Relaxed structures: amorphous Ti59Ge36Hf5 oxide

A learned potential made each cell by melting and quenching, and DFT then relaxed it at 0 K.

A cell of the glass, with its volume free (Ge12Hf2O68Ti20), relaxed in r2SCAN+rVV10:
102
Lattice="11.0228 0 0 0 11.0228 0 0 0 11.0228" pbc="T T T"
Ti 5.238 1.01 0.251
O 4.941 4.997 0.346
O 7.192 8.536 0.435
Ti 5.256 8.848 0.417
Ge 10.399 10.479 0.427
Ge 8.338 5.215 0.459
O 9.423 6.59 0.532
O 2.173 3.51 0.609
O 3.074 0.942 0.95
O 10.257 1.329 0.956
O 1.521 6.677 1
O 3.457 8.988 1.18
Ti 2.247 10.347 1.165
Ge 1.753 5.011 1.418
O 8.926 10.281 1.543
O 4.873 2.706 1.551
O 7.243 4.998 1.806
O 0.51 10.181 1.948
O 5.5 0.3 1.984
Ti 2.837 2.452 1.972
Ti 5.41 4.531 2.073
O 5.664 8.611 2.332
Ti 7.591 9.006 2.271
O 0.279 4.8 2.352
Ti 9.175 0.966 2.567
O 3.152 4.627 2.588
O 1.263 2.178 2.948
O 9.548 2.874 2.915
O 8.099 7.5 3.027
O 7.558 1.633 3.115
O 2.646 10.359 3.093
Ti 5.625 1.734 3.153
Ti 3.939 8.966 3.185
O 5.194 5.888 3.379
Ge 0.171 3.472 3.507
O 6.158 3.498 3.578
O 3.047 7.529 3.643
O 3.744 2.039 3.731
O 7.522 10.157 3.706
O 10.227 0.48 3.911
Ti 0.863 10.694 3.913
Ti 6.92 6.433 3.973
Ti 8.105 3.323 4.153
Hf 3.145 5.695 4.382
O 7.878 5.09 4.579
O 1.54 4.357 4.709
O 0.49 9.108 4.652
O 4.862 9.494 4.689
O 5.595 0.977 4.948
Ge 6.341 10.396 4.949
O 10.207 3.903 4.959
O 1.854 0.562 5.263
Ti 3.5 1.238 5.401
O 6.492 7.312 5.473
O 1.477 6.557 5.69
O 7.96 2.488 5.755
Ge 0.245 5.152 5.773
O 4.147 5.143 5.939
O 9.974 6.417 6.017
Ge 1.133 8.277 6.043
O 2.831 8.701 6.158
O 7.15 9.873 6.407
O 3.619 2.505 6.712
O 4.189 0.066 6.935
Ge 6.613 8.282 6.914
O 0.302 8.917 7.447
Ge 3.733 9.451 7.421
Ti 7.567 2.859 7.47
Ge 4.225 4.369 7.473
O 0.14 4.665 7.496
Ti 9.118 6.072 7.555
O 5.682 3.289 7.692
O 8.183 4.54 7.66
O 5.131 8.492 7.795
O 7.773 7.415 7.907
O 6.631 1.046 7.973
Ti 4.856 1.546 8.016
O 5.074 5.662 8.381
O 2.81 4.273 8.552
O 8.725 2.122 8.742
O 2.711 9.775 8.778
Ge 1.114 4.092 8.857
O 9.883 6.696 9.057
Ti 1.013 9.24 9.131
O 7.761 9.674 9.152
Ti 7.8 0.42 9.35
O 0.443 2.555 9.384
O 1.424 7.603 9.576
O 4.407 1.76 9.675
Hf 8.425 7.967 9.923
O 9.627 0.293 9.952
Ge 5.484 5.924 10.019
O 0.607 5.075 10.219
O 7.294 6.008 10.191
Ti 9.925 2.243 10.272
O 4.902 7.53 10.327
O 10.259 8.81 10.516
O 5.101 10.37 10.505
O 1.073 10.497 10.643
Ti 0.213 6.774 10.684
O 7.008 1.188 10.818
O 9.064 3.736 10.938

A cell of the glass, with its volume free (Ge12HfO66Ti20), relaxed in r2SCAN+rVV10:
99
Lattice="10.69 0 0 0 10.69 0 0 0 10.69" pbc="T T T"
O 5.678 3.737 0.138
Ge 7.391 10.647 0.221
O 5.642 0.158 0.283
O 3.382 5.206 0.275
O 0.687 5.672 0.343
Ti 1.636 2.079 0.648
Ti 1.678 9.441 0.583
O 5.019 7.815 0.728
O 7.684 8.993 0.784
O 10.543 2.118 1.021
O 9.146 6.831 0.968
O 2.474 7.587 1.046
O 3.609 1.979 1.055
Ti 4.236 3.761 1.086
O 7.723 1.377 1.241
Ge 8.112 5.384 1.15
O 3.374 9.853 1.56
Ti 4.635 0.445 1.728
Ti 1.99 5.782 1.65
Ge 9.059 2.264 1.894
O 8.655 3.991 1.962
O 6.795 6.161 2.007
O 0.964 10.031 2.038
O 2.061 3.787 2.056
Ti 8.94 8.498 2.322
Ti 4.035 8.209 2.378
O 3.905 6.183 2.541
O 9.332 10.194 2.602
O 5.143 3.978 2.731
O 5.388 9.601 2.793
O 10.393 7.812 3.194
O 4.994 1.408 3.312
Ti 5.508 5.817 3.274
O 1.4 6.041 3.302
O 1.47 1.494 3.36
O 9.461 1.834 3.549
Ti 0.117 0.178 3.567
Ge 1.668 3.186 3.696
O 7.801 8.158 3.676
O 2.863 8.251 3.887
O 5.259 7.555 4.034
Ge 6.496 9.23 4.139
Ti 5.384 2.832 4.234
O 7.342 0.095 4.289
Ti 1.073 7.574 4.327
O 7.113 2.739 4.512
O 3.21 3.41 4.602
O 0.347 3.916 4.554
O 0.938 9.575 4.712
O 5.823 5.036 4.97
Ti 8.249 1.383 5.074
O 9.884 0.354 5.433
Ti 3.918 7.888 5.546
O 2.408 6.634 5.772
O 5.904 9.166 5.806
O 9.152 5.437 6.005
O 0.045 7.672 6.038
O 4.787 2.091 6.131
Ge 10.22 4.038 6.112
Ge 3.202 2.936 6.326
Ti 10.678 9.65 6.353
O 9.118 2.726 6.51
Ge 6.178 5.876 6.489
O 1.715 2.154 6.635
O 7.395 7.183 6.622
O 3.323 9.192 6.613
O 7.272 0.862 6.848
O 4.754 6.828 6.764
Ti 9.292 6.965 6.976
O 8.927 9.059 7.084
Ge 2.23 5.625 7.231
O 3.51 4.374 7.257
O 0.719 4.713 7.253
Ti 7.105 9.094 7.34
Ge 5.541 1.163 7.517
O 6.643 4.696 7.628
O 1.09 10.136 7.656
O 5.505 10.136 8.07
O 3.576 0.888 8.183
Ge 3.711 9.797 8.203
Ti 8.509 1.762 8.306
Hf 1.441 1.297 8.468
O 10.199 1.46 8.546
O 6.039 2.301 8.694
O 2.364 6.532 8.701
O 9.725 6.663 8.72
O 6.966 8.303 8.965
O 7.973 0.247 9.304
Ti 6.704 3.937 9.264
O 8.352 3.223 9.395
O 5.17 6.491 9.366
O 3.255 8.89 9.59
O 1.764 2.871 9.809
Ti 3.578 6.939 10.044
O 7.431 5.59 10.226
Ge 10.401 6.916 10.313
O 1.691 0.422 10.375
Ti 6.46 7.347 10.408
O 0.234 8.548 10.488

A cell of the glass, with its volume free (Ge12Hf2O66Ti19), relaxed in r2SCAN+rVV10:
99
Lattice="10.829 0 0 0 10.829 0 0 0 10.829" pbc="T T T"
O 8.751 5.558 0.131
Ge 6.731 9.284 0.25
O 6.983 3.493 0.443
O 3.666 5.979 0.351
O 9.891 10.106 0.377
O 7.308 0.294 0.453
O 9.393 2.228 0.453
Ti 3.593 4.12 0.541
Ge 4.461 0.864 0.698
O 8.106 8.227 0.79
Ge 1.917 9.847 0.769
Ge 8.958 0.621 0.931
O 3.069 8.562 0.932
O 2.796 0.532 0.988
Ti 4.566 7.583 0.987
Ge 7.977 6.585 1.365
O 2.11 3.767 1.47
O 6.262 6.285 1.793
O 5.718 9.141 1.81
Ge 6.163 3.018 1.886
O 4.793 4.142 1.999
O 5.417 1.426 2.066
O 0.952 9.894 2.213
O 9.144 0.478 2.648
O 9.011 6.18 2.727
O 0.901 6.873 2.929
O 4.237 7.384 3.011
Ge 10.744 0.021 3.231
Ge 2.093 3.985 3.213
O 7.098 3.466 3.269
Ti 5.222 5.792 3.441
Ti 6.047 8.6 3.605
O 0.407 4.167 3.696
O 3.118 5.345 3.693
O 7.837 8.947 3.678
O 0.427 1.513 3.927
Ti 10.337 6.009 3.941
Ti 2.344 7.166 3.941
O 2.996 2.697 3.988
O 6.286 6.869 4.365
O 2.257 8.879 4.577
O 10.5 9.751 4.56
O 5.383 9.754 4.744
Ge 9.07 8.827 4.886
Ti 6.568 3.128 5.011
O 5.256 4.568 4.995
Hf 10.282 2.837 5.089
O 1.182 6.192 5.218
O 9.659 7.221 5.166
O 8.356 2.044 5.26
O 9.403 4.69 5.318
O 5.622 1.731 5.406
Ge 2.781 2.271 5.658
O 3.781 6.954 5.82
O 3.227 0.618 5.868
O 1.178 2.742 6.233
Ti 1.994 9.667 6.168
Ti 4.074 5.235 6.42
O 8.556 9.441 6.442
Hf 5.16 10.773 6.418
O 0.78 0.159 6.672
O 7.229 3.74 6.72
O 3.675 3.281 6.877
Ge 0.976 6.605 6.89
Ti 8.584 5.292 6.985
O 3.628 9.421 7.015
Ti 8.053 2.099 7.133
O 1.128 8.32 7.099
O 9.838 2.514 7.206
O 7.756 6.853 7.271
O 5.992 8.887 7.346
O 7.054 0.511 7.355
Ti 4.531 7.795 7.436
O 2.301 5.63 7.574
O 10.375 5.877 7.626
O 5.059 5.866 7.673
Ti 0.479 1.427 7.819
Ti 7.917 8.574 7.846
O 4.915 1.202 8.304
O 2.104 1.704 8.714
Ti 3.642 2.521 8.704
O 8.499 4.662 8.676
O 10.149 0.434 8.821
O 3.493 7.645 8.929
O 9.562 8.341 8.874
O 7.694 2.14 9.121
Ti 6.578 0.635 9.211
O 7.362 9.718 9.343
Ti 2.683 6.135 9.423
O 3.23 4.234 9.492
Ti 10.165 5.638 9.602
Ge 10.401 9.694 9.592
O 10.515 3.999 9.908
O 0.991 6.449 9.899
O 1.297 9.564 9.975
Ti 8.539 3.505 10.298
O 5.674 7.939 10.446
O 5.197 10.582 10.392
O 4.339 2.422 10.619

A cell of the glass, with its volume free (Ge12Hf2O68Ti20), relaxed in r2SCAN+rVV10:
102
Lattice="10.9338 0 0 0 10.9338 0 0 0 10.9338" pbc="T T T"
O 7.749 1.284 0.028
O 2.289 6.811 0.013
O 0.596 1.729 0.317
O 3.224 3.221 0.295
Ti 9.433 1.819 0.396
Ti 10.02 5.355 0.405
O 6.805 9.492 0.429
Ge 6.402 0.295 0.485
O 8.382 6.255 0.654
O 10.134 10.774 0.745
Ge 2.367 8.277 0.877
O 3.961 8.924 0.95
O 9.337 3.601 1.103
Ti 6.814 5.633 1.147
Ti 5.609 8.359 1.386
Ge 3.574 3.361 2.016
O 10.6 5.895 2.048
O 5.991 0.647 2.144
O 9.097 1.542 2.403
O 5.878 6.815 2.367
O 1.45 8.341 2.405
O 5.273 3.449 2.477
Ti 9.789 10.668 2.551
O 2.838 4.761 2.658
O 2.924 1.922 2.773
O 7.435 4.713 2.766
Ti 8.797 3.297 2.947
O 3.149 10.212 3.148
O 9.914 8.849 3.203
O 5.683 9.12 3.22
Ti 10.872 7.137 3.311
O 8.108 10.312 3.424
O 0.196 0.266 3.666
Ge 6.353 10.703 3.699
O 3.658 7.452 3.787
Ge 2.523 8.746 3.843
Ge 3.494 0.783 3.941
Ge 6.058 4.038 3.967
O 7.452 2.899 4.333
O 1.263 6.531 4.266
O 9.865 3.583 4.369
Ti 5.601 7.451 4.353
Hf 2.928 5.496 4.52
O 5.224 5.555 4.477
O 7.374 7.692 4.539
O 5.127 0.721 4.585
O 9.745 7.081 4.817
Ti 8.693 8.903 4.803
O 1.579 9.153 5.231
O 2.409 0.871 5.336
Ti 0.593 10.708 5.345
O 2.204 3.885 5.496
O 7.079 10.208 5.528
O 5.274 3.326 5.556
Ti 8.732 3.429 5.818
O 9.97 9.917 5.942
O 8.082 5.129 6.005
O 5.093 8.235 5.97
O 3.209 6.353 6.286
O 8.361 1.655 6.449
Ge 9.161 6.458 6.363
O 0.317 1.177 6.65
Hf 1.97 2.401 6.644
O 8.623 8.062 6.844
Ge 7.199 0.348 6.902
O 9.97 3.332 7.235
Ti 5.308 3.106 7.294
O 10.442 5.853 7.359
O 5.802 1.101 7.611
Ge 4.694 8.586 7.615
O 3.646 2.105 7.719
Ti 9.761 1.366 7.882
Ge 3.37 5.864 7.897
O 3.727 10.045 7.883
O 7 3.549 7.956
Ti 9.717 9.168 8.044
O 4.466 4.544 8.138
O 8.454 10.809 8.062
O 0.398 8.394 8.17
O 1.269 3.118 8.445
Ti 10.793 4.506 8.543
O 6.177 9.014 8.48
O 1.734 5.705 8.59
O 7.191 6.387 8.633
O 3.862 7.408 8.644
Ti 4.054 0.604 8.813
O 10.762 10.807 8.825
Ge 7.392 4.729 9.188
O 9.661 2.118 9.489
O 9.142 4.661 9.502
Ti 1.18 7.287 9.454
O 8.852 8.561 9.499
Ti 7.134 7.95 9.603
O 2.333 0.893 9.667
O 10.653 6.67 10.176
Ti 0.77 0.003 10.332
O 5.085 0.576 10.296
Ti 1.704 2.854 10.307
O 0.505 4.252 10.491
O 1.427 9.231 10.628
O 6.549 4.427 10.699
O 6.04 7.134 10.925

A cell of the glass, with its volume free (Ge12HfO66Ti20), relaxed in r2SCAN+rVV10:
99
Lattice="10.8737 0 0 0 10.8737 0 0 0 10.8737" pbc="T T T"
Ge 0.473 2.966 0.029
Ti 6.17 3.391 0.03
O 7.152 1.652 0.132
O 3.715 5.647 0.138
Ti 4.138 9.832 0.35
Ti 7.967 5.711 0.516
O 2.884 0.529 0.628
O 0.243 10.442 0.636
Ge 3.415 2.196 0.704
O 2.177 3.462 0.787
O 8.332 9.965 0.792
Ge 9.915 9.201 0.874
O 7.845 3.891 1.041
Ge 8.772 2.338 1.05
O 5.83 10.274 1.141
O 9.592 5.774 1.319
O 1.525 6.221 1.414
O 10.458 2.795 1.535
O 7.101 6.981 1.47
O 3.23 8.89 1.614
O 5.325 4.372 1.729
Ti 3.933 5.305 2.034
O 4.393 2.098 2.144
Ge 10.866 6.545 2.202
O 10.403 8.239 2.275
O 8.293 1.356 2.382
Ti 7.339 10.679 2.492
O 4.615 6.906 2.863
Ge 6.378 7.268 3.03
O 2.849 4.675 3.437
Ti 3.413 8.548 3.397
O 8.755 9.912 3.418
O 6.402 8.946 3.476
O 6.215 0.591 3.715
Ti 4.208 1.196 3.697
O 3.937 10.284 3.651
O 0.37 6.029 3.842
O 1.765 8.284 4.033
O 7.157 6.23 4.207
O 2.608 1.7 4.358
Ti 1.621 4.709 4.756
O 9.479 1.425 4.909
Ge 9.171 10.584 4.938
O 0.224 3.649 5.193
Ti 0.469 7.611 5.178
O 4.416 8.424 5.155
Hf 5.715 10.066 5.167
O 9.534 7.332 5.348
O 10.642 9.796 5.493
O 4.68 1.034 5.588
Ge 7.932 6.77 5.703
O 7.713 10.411 5.947
Ge 10.463 2.291 6.038
O 4.399 5.903 5.992
O 1.57 6.11 5.984
O 2.846 3.579 6.124
Ti 2.925 1.562 6.191
O 6.806 8.021 6.327
O 0.953 1.299 6.56
Ti 4.871 7.492 6.687
O 2.753 10.476 6.717
O 1.147 8.313 6.834
O 7.86 5.528 6.922
Ti 0.95 10.211 6.947
Ge 3.939 4.567 7.077
O 5.479 9.832 7.266
O 9.514 2.679 7.455
O 5.469 3.987 7.625
Ti 7.475 9.494 7.749
Ti 1.722 6.82 7.83
O 8.991 8.464 7.805
O 3.515 7.805 7.881
O 3.698 1.557 7.958
O 0 6.441 8.245
Ti 4.057 10.726 8.243
O 5.628 6.566 8.316
Ti 6.807 5.047 8.361
O 2.948 5.277 8.362
O 0.399 10.367 8.62
O 7.906 0.428 8.666
Ge 8.556 2.07 8.773
Ge 9.565 7.312 8.994
O 7.389 3.336 9.115
O 7.043 9.097 9.421
Ti 4.178 6.852 9.542
O 2.892 9.952 9.537
O 8.367 6.157 9.568
O 5.188 0.069 9.746
O 2.077 7.092 9.722
O 1.274 1.792 9.86
O 0.413 4.537 10.127
Ti 1.353 0.021 10.158
O 9.579 2.155 10.237
O 6.282 5.137 10.302
O 4.568 2.764 10.391
O 10.179 8.068 10.435
O 4.713 8.229 10.432
Ti 6.875 10.667 10.405
Ti 1.855 5.532 10.644

A cell of the glass, with its volume free (Ge12Hf2O66Ti19), relaxed in r2SCAN+rVV10:
99
Lattice="10.5831 0 0 0 10.5831 0 0 0 10.5831" pbc="T T T"
O 7.618 3.542 0.117
Ge 6.291 8.236 0.126
O 3.863 4.192 0.409
O 9.519 6.924 0.374
O 6.688 6.599 0.607
O 6.215 1.099 0.707
Ti 4.976 2.448 0.652
O 7.635 9.269 0.685
Ge 7.806 0.44 0.817
O 1.498 3.362 0.955
O 4.785 8.612 0.953
Ti 7.129 4.948 1.318
Ti 2.511 5.156 1.379
O 3.66 1.637 1.541
Ge 1.7 9.798 1.458
O 0.116 9.046 1.579
Ge 10.354 7.382 1.833
O 1.18 0.812 1.885
O 5.701 3.728 1.856
O 8.795 4.969 1.993
O 0.9 6.016 2.022
O 8.656 1.021 2.253
O 3.788 6.183 2.346
Ge 2.167 2.243 2.359
Ge 4.096 7.923 2.379
O 2.619 8.83 2.626
O 2.989 3.917 2.732
O 6.523 5.402 3.23
O 0.395 3.514 3.331
Ti 10.032 5.017 3.344
O 9.593 7.23 3.413
Ti 4.692 4.454 3.499
O 5.311 8.08 3.593
Ti 9.021 0.676 3.972
O 8.016 9.69 4.049
O 2.053 1.934 4.141
O 5.05 2.872 4.221
O 5.522 0.137 4.344
O 10.402 10.014 4.441
Ti 6.283 9.115 4.623
O 8.694 4.643 4.656
O 0.66 5.477 4.792
Ti 7.031 5.617 4.944
Ti 9.438 8.489 4.913
O 7.494 7.501 5.039
O 7.664 1.645 5.057
Ge 5.866 1.663 5.13
O 10.145 1.818 5.144
Ti 1.348 3.601 5.062
O 5.072 5.56 5.052
O 2.965 4.404 5.153
O 2.446 10.002 5.347
O 3.336 7.296 5.441
Ti 1.213 0.763 5.61
O 0.477 7.844 5.772
O 6.795 3.857 5.993
Ge 2.139 8.422 5.958
Hf 8.772 3.111 6.181
Ge 3.653 5.68 6.244
O 2.155 2.118 6.549
Ti 0.089 5.895 6.543
O 5.981 8.982 6.511
O 0.023 3.996 6.561
O 8.99 6.539 6.641
O 8.754 9.211 6.593
O 5.19 1.414 6.741
O 6.463 6.191 7.014
O 1.924 5.821 7.084
Ti 7.505 7.695 7.09
O 0.561 0.051 7.229
O 4.501 4.04 7.291
Ge 6.327 4.523 7.648
O 9.137 1.847 7.723
Ti 3.69 2.175 7.723
O 2.276 8.566 7.781
O 8.015 3.989 8.043
O 3.935 6.321 8.042
Ti 5.483 10.084 7.957
Hf 9.153 10.516 8.139
O 7.072 0.115 8.265
O 3.545 0.294 8.257
O 0.273 6.668 8.521
Ti 2.22 6.878 8.617
O 2.433 3.586 8.722
O 8.125 7.885 8.825
Ti 1.81 10.262 8.82
O 5.602 8.688 9.127
O 4.612 2.479 9.34
Ti 4.014 4.683 9.268
O 5.819 4.87 9.313
O 10.397 9.325 9.274
Ti 8.693 2.896 9.445
Ge 9.756 7.695 9.435
O 1.254 1.242 9.545
O 10.276 3.704 9.623
Ge 1.238 2.952 9.84
O 8.814 1.009 10.058
O 2.543 6.061 10.222
O 2.252 9.421 10.402
